Relaxed crystal structures

SrWN3 (C2/c), relaxed in r2SCAN:
{"group": "C2/c", "cell": {"a": 10.765, "b": 11.987, "c": 5.986, "beta": 95.59}, "sites": [["Sr", "4e", 0, 0.1053, 0.25], ["Sr", "4e", 0, 0.6339, 0.25], ["W", "8f", 0.2821, 0.0696, 0.6471], ["N", "8f", 0.1211, 0.053, 0.6259], ["N", "8f", 0.2982, 0.2158, 0.5424], ["N", "8f", 0.3574, -0.0335, 0.4462]]}
